Relaxed surfaces of RhGe (Pnma)

Miller indices refer to the conventional cell with roughly a = 5.7 Å, b = 3.2 Å, c = 6.5 Å. A slab's termination, or an adsorbate's site, needn't be the most stable one. Unless it was free, the lattice is the bulk crystal's, which may come from another functional.

A (011) slab with Ge2 beyond the crystal's formula (Ge34Rh32), relaxed in r2SCAN:
66
Lattice="7.227 0 0 0 11.3074 0 0 0 27.2596" pbc="T T F"
Ge 4.344 4.298 7.638
Ge 0.925 1.781 8.4
Ge 4.559 6.806 8.395
Ge 4.562 1.003 8.519
Ge 0.95 7.425 8.502
Rh 6.027 2.893 8.949
Rh 2.457 0.016 9.071
Rh 2.494 5.595 9.067
Rh 6.097 8.521 9.075
Rh 2.997 2.824 9.195
Rh 6.602 5.714 9.233
Rh 6.636 0.121 9.344
Rh 3 8.399 9.337
Ge 0.905 3.953 10.02
Ge 0.929 9.637 10.053
Ge 4.541 10.157 10.071
Ge 4.588 4.539 10.247
Ge 2.865 1.063 11.218
Ge 6.476 1.76 11.205
Ge 2.901 6.746 11.225
Ge 6.483 7.378 11.197
Rh 4.383 2.831 12.033
Rh 0.813 5.637 11.982
Rh 4.429 8.496 12.032
Rh 0.785 11.301 12.028
Rh 1.319 2.814 12.201
Rh 1.335 8.47 12.234
Rh 4.919 0.021 12.258
Rh 4.909 5.669 12.354
Ge 6.482 3.89 13.065
Ge 2.826 4.54 13.122
Ge 6.475 9.576 13.061
Ge 2.853 10.204 13.091
Ge 1.324 6.767 14.138
Ge 1.297 1.104 14.168
Ge 4.903 1.731 14.199
Ge 4.895 7.417 14.195
Rh 6.468 5.638 14.906
Rh 2.815 2.838 15.025
Rh 6.458 11.286 15.001
Rh 2.831 8.493 15.059
Rh 3.365 0.006 15.231
Rh 6.948 2.812 15.227
Rh 6.994 8.476 15.226
Rh 3.337 5.67 15.278
Ge 1.249 4.561 16.034
Ge 1.285 10.245 16.042
Ge 4.894 3.93 16.063
Ge 4.901 9.548 16.055
Ge 6.789 6.768 17.013
Ge 6.836 1.151 17.188
Ge 3.221 1.671 17.207
Ge 3.245 7.355 17.24
Rh 1.15 2.908 17.923
Rh 4.741 11.186 17.915
Rh 4.776 5.593 18.027
Rh 1.153 8.483 18.065
Rh 5.281 2.787 18.184
Rh 1.656 5.712 18.193
Rh 1.693 11.291 18.189
Rh 5.351 8.414 18.31
Ge 6.815 10.304 18.741
Ge 3.2 3.882 18.758
Ge 6.818 4.501 18.865
Ge 3.225 9.526 18.86
Ge 7.034 7.01 19.622
